Relaxed crystal structures

CaV2O5 (Pmmn), relaxed in r2SCANh:
{"group": "Pmmn", "origin": 2, "cell": {"a": 3.564, "b": 11.29, "c": 4.933}, "sites": [["Ca", "2a", 0.25, 0.25, 0.1524], ["V", "4e", 0.25, 0.5966, 0.3884], ["O", "2b", 0.25, 0.75, 0.5462], ["O", "4e", 0.25, 0.0746, 0.4652], ["O", "4e", 0.25, 0.6238, 0.062]]}
